Relaxed structures from a DFT study of octafluorocyclobutane adsorbed on hydroxylated α-Al2O3(0001), with 15.3 bridging OH per nm²

They can include metastable forms and reference structures, such as a clean host or a free molecule. Learned potentials proposed many of the starting structures, and made any amorphous part.

A slab (Al49C4F8H21O84), relaxed in r2SCAN+rVV10 with the first 35 atoms held:
166
Lattice="12.5758 0 0 -6.2879 10.891 0 0 0 28" pbc="T T F"
Al 0.001 0 5
Al 8.085 1.556 5
Al 3.594 3.112 5
Al -0.897 4.668 5
Al 7.187 6.224 5
Al 2.696 7.78 5
Al -1.796 9.335 5
O 11.002 0.59 5.137
O 1.299 1.069 5.137
O 3.871 1.453 5.137
O 6.511 2.146 5.137
O 9.383 2.625 5.137
O -0.621 3.009 5.137
O 2.019 3.702 5.137
O 4.892 4.181 5.137
O 7.464 4.565 5.137
O -2.472 5.258 5.137
O 0.401 5.737 5.137
O 2.972 6.121 5.137
O 5.612 6.814 5.137
O -4.091 7.293 5.137
O -1.519 7.677 5.137
O 1.121 8.369 5.137
O 3.994 8.848 5.137
O 6.565 9.233 5.137
O -3.37 9.925 5.137
O -0.498 10.404 5.137
O 2.074 10.789 5.137
Al 5.391 1.038 6.002
Al 0.899 2.594 6.002
Al 8.984 4.149 6.002
Al 4.492 5.705 6.002
Al 0.001 7.261 6.002
Al -4.49 8.817 6.002
Al 3.594 10.373 6.002
Al 2.696 0.519 6.281
Al 10.78 2.075 6.281
Al 6.289 3.631 6.281
Al 1.797 5.187 6.281
Al -2.694 6.743 6.281
Al 5.39 8.299 6.281
Al 0.899 9.854 6.281
O 4.275 0.066 7.281
O 6.789 0.559 7.278
O 9.598 0.933 7.279
O -0.216 1.621 7.281
O 2.297 2.116 7.279
O 5.107 2.489 7.279
O 7.869 3.177 7.28
O 10.382 3.671 7.278
O 0.615 4.044 7.279
O 3.377 4.733 7.281
O 5.89 5.226 7.278
O 8.7 5.601 7.278
O -1.115 6.289 7.28
O 1.399 6.782 7.278
O 4.207 7.156 7.28
O 6.97 7.845 7.28
O -3.092 8.338 7.278
O -0.283 8.712 7.279
O 2.479 9.4 7.28
O 4.992 9.894 7.279
O -4.775 10.268 7.279
Al 8.086 1.554 8.151
Al 3.595 3.11 8.152
Al -0.897 4.667 8.15
Al 7.188 6.222 8.15
Al 2.696 7.778 8.151
Al -1.795 9.334 8.151
Al -6.287 10.89 8.151
Al 5.388 1.038 8.611
Al 0.896 2.595 8.612
Al 8.981 4.149 8.611
Al 4.489 5.706 8.612
Al -0.002 7.262 8.611
Al -4.494 8.817 8.611
Al 3.591 10.373 8.612
O 8.361 0.12 9.464
O 11.186 0.477 9.469
O 1.112 0.965 9.466
O 3.869 1.677 9.462
O 6.696 2.034 9.466
O 9.197 2.52 9.466
O -0.623 3.232 9.463
O 2.203 3.59 9.473
O 4.703 4.077 9.468
O 7.462 4.788 9.461
O -2.289 5.146 9.467
O 0.213 5.632 9.464
O 2.97 6.341 9.467
O 5.796 6.702 9.467
O 8.298 7.188 9.466
O -1.521 7.9 9.463
O 1.305 8.258 9.466
O 3.807 8.743 9.467
O 6.564 9.456 9.464
O -3.187 9.813 9.468
O -0.685 10.3 9.466
Al 2.696 0.518 10.384
Al 10.781 2.073 10.387
Al 6.291 3.629 10.385
Al 1.795 5.185 10.391
Al -2.694 6.741 10.387
Al 5.391 8.296 10.387
Al 0.9 9.852 10.387
Al 12.554 0.02 10.723
Al 8.063 1.576 10.722
Al 3.573 3.131 10.724
Al -0.923 4.688 10.72
Al 7.165 6.243 10.721
Al 2.672 7.799 10.722
Al -1.819 9.355 10.722
O 6.939 0.443 11.61
H 4.823 0.6 11.647
O 9.604 1.098 11.568
O -0.422 1.541 11.63
O 2.451 1.996 11.611
O 5.117 2.653 11.562
O 7.662 3.097 11.628
O -2.045 3.554 11.61
O 0.618 4.213 11.566
O 3.172 4.649 11.648
O 6.041 5.109 11.601
H 3.925 5.267 11.647
O 8.706 5.766 11.567
O -1.321 6.209 11.627
O 1.54 6.669 11.6
H -0.567 6.823 11.645
O 4.212 7.32 11.569
O 6.763 7.763 11.63
O -2.943 8.223 11.61
O -0.278 8.88 11.568
O 2.272 9.319 11.63
O 5.142 9.777 11.611
O -4.768 10.434 11.568
O -2.219 10.877 11.628
H 0.331 2.156 11.653
H 8.415 3.712 11.65
H 7.515 8.378 11.651
H 3.025 9.934 11.652
H 7.335 0.158 12.437
H 2.86 1.697 12.427
H -1.647 3.271 12.436
H 6.425 4.824 12.433
H 1.904 6.409 12.449
H -2.546 7.936 12.436
H 5.539 9.49 12.436
H 9.771 1.36 12.473
H 5.291 2.892 12.471
H 0.773 4.48 12.471
H 8.873 6.022 12.473
H 4.379 7.58 12.474
H -0.111 9.14 12.473
H -4.601 10.697 12.472
F 4.656 5.388 14.139
F 1.772 3.572 14.244
F 3.834 2.83 14.381
F 2.618 6.113 14.507
C 2.953 3.737 14.833
C 3.542 5.194 14.834
C 2.903 3.771 16.405
C 3.742 5.096 16.391
F 5.025 4.881 16.713
F 1.658 3.97 16.859
F 3.46 2.735 17.028
F 3.251 6.105 17.106

A slab (Al49C4F8H21O84), relaxed in r2SCAN+rVV10 with the first 35 atoms held:
166
Lattice="12.5758 0 0 -6.2879 10.891 0 0 0 28" pbc="T T F"
Al 0.001 0 5
Al 8.085 1.556 5
Al 3.594 3.112 5
Al -0.897 4.668 5
Al 7.187 6.224 5
Al 2.696 7.78 5
Al -1.796 9.335 5
O 11.002 0.59 5.137
O 1.299 1.069 5.137
O 3.871 1.453 5.137
O 6.511 2.146 5.137
O 9.383 2.625 5.137
O -0.621 3.009 5.137
O 2.019 3.702 5.137
O 4.892 4.181 5.137
O 7.464 4.565 5.137
O -2.472 5.258 5.137
O 0.401 5.737 5.137
O 2.972 6.121 5.137
O 5.612 6.814 5.137
O -4.091 7.293 5.137
O -1.519 7.677 5.137
O 1.121 8.369 5.137
O 3.994 8.848 5.137
O 6.565 9.233 5.137
O -3.37 9.925 5.137
O -0.498 10.404 5.137
O 2.074 10.789 5.137
Al 5.391 1.038 6.002
Al 0.899 2.594 6.002
Al 8.984 4.149 6.002
Al 4.492 5.705 6.002
Al 0.001 7.261 6.002
Al -4.49 8.817 6.002
Al 3.594 10.373 6.002
Al 2.696 0.519 6.281
Al 10.78 2.075 6.281
Al 6.289 3.631 6.281
Al 1.797 5.187 6.281
Al -2.694 6.743 6.281
Al 5.39 8.299 6.281
Al 0.899 9.854 6.281
O 4.275 0.066 7.281
O 6.788 0.56 7.279
O 9.598 0.933 7.279
O -0.216 1.621 7.28
O 2.298 2.115 7.278
O 5.107 2.489 7.28
O 7.868 3.177 7.282
O 10.381 3.67 7.279
O 0.615 4.045 7.279
O 3.377 4.733 7.28
O 5.891 5.227 7.278
O 8.699 5.6 7.279
O -1.115 6.288 7.281
O 1.399 6.782 7.278
O 4.208 7.156 7.279
O 6.97 7.845 7.28
O -3.092 8.339 7.278
O -0.283 8.712 7.279
O 2.479 9.4 7.28
O 4.992 9.894 7.278
O -4.775 10.268 7.279
Al 8.086 1.554 8.151
Al 3.595 3.111 8.15
Al -0.897 4.666 8.152
Al 7.187 6.223 8.15
Al 2.696 7.778 8.151
Al -1.795 9.334 8.151
Al -6.286 10.89 8.151
Al 5.388 1.039 8.612
Al 0.895 2.594 8.611
Al 8.979 4.15 8.612
Al 4.489 5.706 8.612
Al -0.003 7.261 8.611
Al -4.494 8.818 8.611
Al 3.591 10.373 8.611
O 8.36 0.121 9.46
O 11.187 0.477 9.466
O 1.113 0.964 9.466
O 3.869 1.677 9.464
O 6.693 2.035 9.474
O 9.194 2.521 9.469
O -0.623 3.232 9.464
O 2.202 3.59 9.467
O 4.705 4.077 9.466
O 7.461 4.785 9.467
O -2.289 5.145 9.467
O 0.213 5.631 9.467
O 2.97 6.344 9.464
O 5.796 6.702 9.467
O 8.298 7.188 9.463
O -1.521 7.9 9.463
O 1.305 8.256 9.467
O 3.807 8.743 9.466
O 6.564 9.456 9.463
O -3.187 9.813 9.469
O -0.685 10.299 9.465
Al 2.696 0.517 10.387
Al 10.78 2.072 10.386
Al 6.287 3.629 10.393
Al 1.797 5.185 10.387
Al -2.694 6.741 10.385
Al 5.391 8.297 10.387
Al 0.9 9.851 10.383
Al 12.554 0.02 10.722
Al 8.063 1.574 10.723
Al 3.57 3.132 10.72
Al -0.922 4.686 10.723
Al 7.165 6.244 10.72
Al 2.673 7.799 10.722
Al -1.818 9.356 10.723
O 6.938 0.438 11.601
O 9.606 1.093 11.561
O -0.424 1.54 11.629
O 2.446 1.999 11.61
O 5.108 2.662 11.577
O 7.667 3.093 11.648
O -2.047 3.553 11.61
H 8.418 3.712 11.644
O 0.62 4.21 11.568
O 3.17 4.653 11.628
O 6.04 5.113 11.608
H 3.921 5.27 11.647
O 8.707 5.769 11.561
O -1.322 6.208 11.629
O 1.548 6.666 11.61
H -0.569 6.822 11.65
O 4.214 7.322 11.568
O 6.764 7.764 11.628
O -2.943 8.223 11.61
H 7.517 8.379 11.65
O -0.277 8.877 11.566
O 2.272 9.32 11.627
O 5.142 9.778 11.61
H 3.024 9.936 11.647
O -4.768 10.434 11.568
O -2.218 10.877 11.63
H 4.823 0.6 11.655
H 0.329 2.156 11.651
H 7.33 0.151 12.429
H 2.847 1.713 12.435
H -1.654 3.261 12.436
H 6.418 4.847 12.448
H 1.945 6.38 12.436
H -2.547 7.936 12.435
H 5.539 9.492 12.436
H 9.78 1.334 12.469
H 5.238 2.971 12.473
H 0.789 4.468 12.473
H 8.873 6.031 12.465
H 4.381 7.583 12.473
H -0.106 9.133 12.472
H -4.601 10.694 12.473
F 8.728 4.397 14.168
F 6.79 1.594 14.265
F 9.38 2.32 14.45
F 6.156 3.686 14.446
C 8.513 3.269 14.836
C 7.029 2.752 14.866
C 7.098 2.681 16.436
C 8.476 3.429 16.4
F 8.366 4.712 16.77
F 7.217 1.421 16.874
F 9.47 2.842 17.064
F 6.117 3.305 17.087

A slab (Al49C4F8H21O84), relaxed in r2SCAN+rVV10 with the first 35 atoms held:
166
Lattice="12.5758 0 0 -6.2879 10.891 0 0 0 28" pbc="T T F"
Al 0.001 0 5
Al 8.085 1.556 5
Al 3.594 3.112 5
Al -0.897 4.668 5
Al 7.187 6.224 5
Al 2.696 7.78 5
Al -1.796 9.335 5
O 11.002 0.59 5.137
O 1.299 1.069 5.137
O 3.871 1.453 5.137
O 6.511 2.146 5.137
O 9.383 2.625 5.137
O -0.621 3.009 5.137
O 2.019 3.702 5.137
O 4.892 4.181 5.137
O 7.464 4.565 5.137
O -2.472 5.258 5.137
O 0.401 5.737 5.137
O 2.972 6.121 5.137
O 5.612 6.814 5.137
O -4.091 7.293 5.137
O -1.519 7.677 5.137
O 1.121 8.369 5.137
O 3.994 8.848 5.137
O 6.565 9.233 5.137
O -3.37 9.925 5.137
O -0.498 10.404 5.137
O 2.074 10.789 5.137
Al 5.391 1.038 6.002
Al 0.899 2.594 6.002
Al 8.984 4.149 6.002
Al 4.492 5.705 6.002
Al 0.001 7.261 6.002
Al -4.49 8.817 6.002
Al 3.594 10.373 6.002
Al 2.696 0.519 6.281
Al 10.78 2.075 6.282
Al 6.289 3.631 6.281
Al 1.797 5.187 6.282
Al -2.694 6.743 6.281
Al 5.39 8.299 6.282
Al 0.899 9.854 6.281
O 4.276 0.065 7.281
O 6.789 0.559 7.278
O 9.598 0.933 7.28
O -0.216 1.621 7.282
O 2.297 2.115 7.279
O 5.106 2.489 7.279
O 7.868 3.177 7.281
O 10.382 3.671 7.279
O 0.614 4.044 7.28
O 3.377 4.733 7.281
O 5.89 5.227 7.279
O 8.699 5.601 7.279
O -1.114 6.289 7.28
O 1.399 6.782 7.279
O 4.208 7.156 7.28
O 6.97 7.845 7.281
O -3.092 8.338 7.278
O -0.283 8.712 7.28
O 2.479 9.401 7.281
O 4.992 9.895 7.279
O -4.774 10.269 7.279
Al 8.086 1.555 8.151
Al 3.595 3.11 8.151
Al -0.897 4.667 8.151
Al 7.188 6.222 8.152
Al 2.696 7.778 8.152
Al -1.795 9.334 8.152
Al -6.286 10.89 8.152
Al 5.388 1.038 8.612
Al 0.896 2.594 8.612
Al 8.98 4.15 8.612
Al 4.489 5.706 8.612
Al -0.002 7.262 8.612
Al -4.493 8.818 8.612
Al 3.591 10.374 8.613
O 8.36 0.12 9.464
O 11.186 0.48 9.473
O 1.11 0.965 9.469
O 3.869 1.677 9.462
O 6.694 2.034 9.468
O 9.196 2.52 9.466
O -0.623 3.23 9.467
O 2.203 3.59 9.467
O 4.705 4.076 9.467
O 7.462 4.789 9.464
O -2.288 5.146 9.467
O 0.213 5.632 9.466
O 2.97 6.344 9.464
O 5.796 6.701 9.468
O 8.298 7.188 9.467
O -1.521 7.9 9.464
O 1.304 8.257 9.469
O 3.806 8.744 9.466
O 6.563 9.457 9.463
O -3.186 9.813 9.467
O -0.684 10.299 9.467
Al 2.697 0.517 10.386
Al 10.778 2.073 10.391
Al 6.289 3.629 10.388
Al 1.798 5.184 10.387
Al -2.694 6.741 10.388
Al 5.39 8.297 10.385
Al 0.9 9.853 10.388
Al 12.555 0.019 10.724
Al 8.062 1.576 10.722
Al 3.572 3.132 10.722
Al -0.921 4.687 10.721
Al 7.163 6.245 10.723
Al 2.672 7.799 10.723
Al -1.818 9.355 10.723
O 6.939 0.443 11.611
O 9.603 1.101 11.568
O -0.418 1.539 11.649
O 2.446 1.999 11.603
H 0.334 2.158 11.643
O 5.113 2.655 11.568
O 7.662 3.097 11.629
O -2.05 3.555 11.603
H 8.416 3.711 11.648
O 0.621 4.21 11.566
O 3.17 4.652 11.63
O 6.04 5.111 11.611
O 8.705 5.768 11.569
O -1.321 6.207 11.63
O 1.549 6.665 11.612
O 4.214 7.322 11.568
O 6.762 7.766 11.629
O -2.942 8.222 11.611
H 7.515 8.381 11.65
O -0.277 8.878 11.569
O 2.273 9.32 11.63
O 5.14 9.777 11.607
O -4.766 10.433 11.565
O -2.219 10.876 11.629
H 4.821 0.601 11.652
H 3.923 5.266 11.651
H -0.569 6.822 11.652
H 3.026 9.935 11.651
H 7.337 0.158 12.437
H 2.831 1.716 12.435
H -1.675 3.287 12.444
H 6.438 4.824 12.436
H 1.949 6.377 12.435
H -2.545 7.936 12.437
H 5.537 9.486 12.43
H 9.762 1.361 12.474
H 5.28 2.911 12.474
H 0.78 4.476 12.471
H 8.872 6.028 12.474
H 4.384 7.582 12.473
H -0.11 9.138 12.474
H -4.592 10.677 12.473
F -0.458 3.189 14.276
F 6.266 10.686 14.255
F 1.408 2.046 14.444
F 10.68 0.922 14.483
C 11.951 0.802 14.886
C 0.152 2.168 14.883
C 12.076 0.747 16.454
C 0.067 2.21 16.454
F -0.829 3.103 16.889
F -5.882 10.739 16.858
F 10.931 0.575 17.113
F 1.228 2.376 17.085

A slab (Al49C4F8H21O84), relaxed in r2SCAN+rVV10 with the first 35 atoms held:
166
Lattice="12.5758 0 0 -6.2879 10.891 0 0 0 28" pbc="T T F"
Al 0.001 0 5
Al 8.085 1.556 5
Al 3.594 3.112 5
Al -0.897 4.668 5
Al 7.187 6.224 5
Al 2.696 7.78 5
Al -1.796 9.335 5
O 11.002 0.59 5.137
O 1.299 1.069 5.137
O 3.871 1.453 5.137
O 6.511 2.146 5.137
O 9.383 2.625 5.137
O -0.621 3.009 5.137
O 2.019 3.702 5.137
O 4.892 4.181 5.137
O 7.464 4.565 5.137
O -2.472 5.258 5.137
O 0.401 5.737 5.137
O 2.972 6.121 5.137
O 5.612 6.814 5.137
O -4.091 7.293 5.137
O -1.519 7.677 5.137
O 1.121 8.369 5.137
O 3.994 8.848 5.137
O 6.565 9.233 5.137
O -3.37 9.925 5.137
O -0.498 10.404 5.137
O 2.074 10.789 5.137
Al 5.391 1.038 6.002
Al 0.899 2.594 6.002
Al 8.984 4.149 6.002
Al 4.492 5.705 6.002
Al 0.001 7.261 6.002
Al -4.49 8.817 6.002
Al 3.594 10.373 6.002
Al 2.696 0.519 6.281
Al 10.78 2.075 6.281
Al 6.289 3.631 6.281
Al 1.797 5.187 6.281
Al -2.694 6.742 6.281
Al 5.39 8.299 6.281
Al 0.899 9.854 6.281
O 4.275 0.065 7.28
O 6.789 0.559 7.277
O 9.598 0.933 7.279
O -0.216 1.621 7.28
O 2.297 2.116 7.279
O 5.106 2.489 7.279
O 7.869 3.177 7.28
O 10.382 3.671 7.278
O 0.615 4.044 7.279
O 3.377 4.733 7.281
O 5.89 5.226 7.278
O 8.699 5.601 7.279
O -1.115 6.289 7.28
O 1.399 6.782 7.278
O 4.207 7.156 7.279
O 6.97 7.845 7.28
O -3.093 8.338 7.278
O -0.284 8.712 7.279
O 2.479 9.4 7.28
O 4.992 9.894 7.278
O -4.775 10.268 7.279
Al 8.086 1.554 8.151
Al 3.594 3.11 8.152
Al -0.897 4.666 8.151
Al 7.187 6.222 8.151
Al 2.695 7.778 8.151
Al -1.795 9.334 8.151
Al -6.287 10.89 8.151
Al 5.387 1.038 8.611
Al 0.895 2.595 8.612
Al 8.98 4.149 8.611
Al 4.488 5.706 8.612
Al -0.003 7.261 8.611
Al -4.494 8.817 8.611
Al 3.59 10.373 8.611
O 8.36 0.12 9.464
O 11.185 0.477 9.468
O 1.111 0.964 9.466
O 3.867 1.676 9.461
O 6.695 2.033 9.465
O 9.196 2.52 9.466
O -0.624 3.232 9.462
O 2.204 3.591 9.471
O 4.702 4.077 9.469
O 7.461 4.787 9.462
O -2.29 5.145 9.468
O 0.212 5.631 9.465
O 2.969 6.341 9.466
O 5.796 6.701 9.466
O 8.297 7.187 9.466
O -1.521 7.9 9.464
O 1.304 8.258 9.466
O 3.806 8.743 9.466
O 6.563 9.455 9.464
O -3.187 9.813 9.467
O -0.685 10.3 9.466
Al 2.695 0.517 10.385
Al 10.78 2.073 10.387
Al 6.289 3.628 10.384
Al 1.795 5.184 10.39
Al -2.695 6.74 10.387
Al 5.39 8.296 10.386
Al 0.899 9.852 10.386
Al 12.553 0.019 10.723
Al 8.062 1.576 10.722
Al 3.572 3.13 10.724
Al -0.922 4.687 10.721
Al 7.163 6.242 10.722
Al 2.673 7.799 10.721
Al -1.82 9.355 10.722
O 6.94 0.442 11.612
H 4.819 0.602 11.646
O 9.603 1.099 11.568
O -0.423 1.541 11.629
O 2.445 1.997 11.606
H 0.33 2.156 11.649
O 5.115 2.647 11.557
O 7.659 3.096 11.629
O -2.045 3.554 11.61
O 0.62 4.209 11.563
O 6.036 5.11 11.605
O 8.704 5.765 11.568
O -1.322 6.208 11.628
O 1.541 6.669 11.599
H -0.568 6.822 11.647
O 4.214 7.32 11.564
O 6.762 7.763 11.63
O -2.944 8.222 11.61
O -0.279 8.88 11.569
O 2.271 9.319 11.63
O 5.14 9.777 11.61
O -4.77 10.433 11.567
O -2.221 10.877 11.628
H 8.411 3.712 11.652
O 3.171 4.647 11.652
H 3.924 5.264 11.655
H 7.515 8.377 11.651
H 3.026 9.932 11.651
H 7.345 0.153 12.433
H 2.838 1.71 12.433
H -1.647 3.269 12.436
H 6.42 4.827 12.437
H 1.907 6.409 12.446
H -2.545 7.934 12.435
H 5.537 9.49 12.436
H 9.771 1.36 12.473
H 5.304 2.883 12.464
H 0.784 4.463 12.47
H 8.871 6.024 12.473
H 4.383 7.57 12.472
H -0.117 9.152 12.472
H -4.601 10.694 12.472
F 4.86 4.091 14.279
F 1.541 4.984 14.412
F 3.315 6.271 14.4
F 3.096 2.805 14.509
C 3.702 3.922 14.92
C 2.758 5.179 14.931
C 3.827 4.008 16.488
C 2.78 5.178 16.505
F 5.043 4.39 16.892
F 1.608 4.822 17.041
F 3.45 2.908 17.139
F 3.213 6.311 17.058

The free adsorbate (C4F8), relaxed in r2SCAN+rVV10:
12
C4F8
F -0.727 1.639 -1.063
C 0.236 0.751 -0.777
F 1.312 0.981 -1.525
C -0.312 -0.72 -0.78
F -1.457 -0.921 -1.428
F 0.616 -1.593 -1.194
C -0.4 -0.667 0.787
F 0.105 -1.71 1.441
F -1.649 -0.418 1.204
C 0.477 0.635 0.77
F 0.04 1.649 1.513
F 1.76 0.372 1.053
